Relaxed crystal structures

Zr6SiI12 (R-3), relaxed in r2SCAN+rVV10:
{"group": "R-3", "cell": {"a": 14.709, "c": 10.116}, "sites": [["Si", "3a", 0, 0, 0], ["Zr", "18f", 0.0437, 0.152, 0.8534], ["I", "18f", 0.0219, 0.5868, 0.6618], ["I", "18f", 0.0524, 0.1808, 0.3303]]}

Zr3I5Cl (P21/m), relaxed in r2SCAN+rVV10:
{"group": "P2_1/m", "cell": {"a": 6.789, "b": 3.691, "c": 22.376, "beta": 98.55}, "sites": [["Zr", "2e", 0.2326, 0.25, 0.1751], ["Zr", "2e", 0.853, 0.75, 0.1714], ["I", "2e", 0.6572, 0.25, 0.2492], ["I", "2e", 0.4295, 0.75, 0.0978], ["I", "2e", 0.9123, 0.25, 0.0735], ["I", "2e", 0.1727, 0.75, 0.2727], ["Zr", "2e", 0.6805, 0.25, 0.4982], ["Cl", "2e", 0.453, 0.25, 0.5836], ["I", "2e", 0.0442, 0.25, 0.4251]]}

Zr3I5Cl (C2/m), relaxed in r2SCAN+rVV10:
{"group": "C2/m", "cell": {"a": 16.797, "b": 3.698, "c": 20.106, "beta": 118.22}, "sites": [["Zr", "4i", 0.2517, 0, 0.9366], ["Zr", "4i", 0.2478, 0, 0.5939], ["Zr", "4i", 0.2602, 0, 0.2818], ["I", "4i", 0.1015, 0, 0.9702], ["I", "4i", 0.0931, 0, 0.621], ["I", "4i", 0.1075, 0, 0.313], ["I", "4i", 0.3556, 0, 0.8431], ["I", "4i", 0.3648, 0, 0.1886], ["Cl", "4i", 0.3413, 0, 0.5123]]}
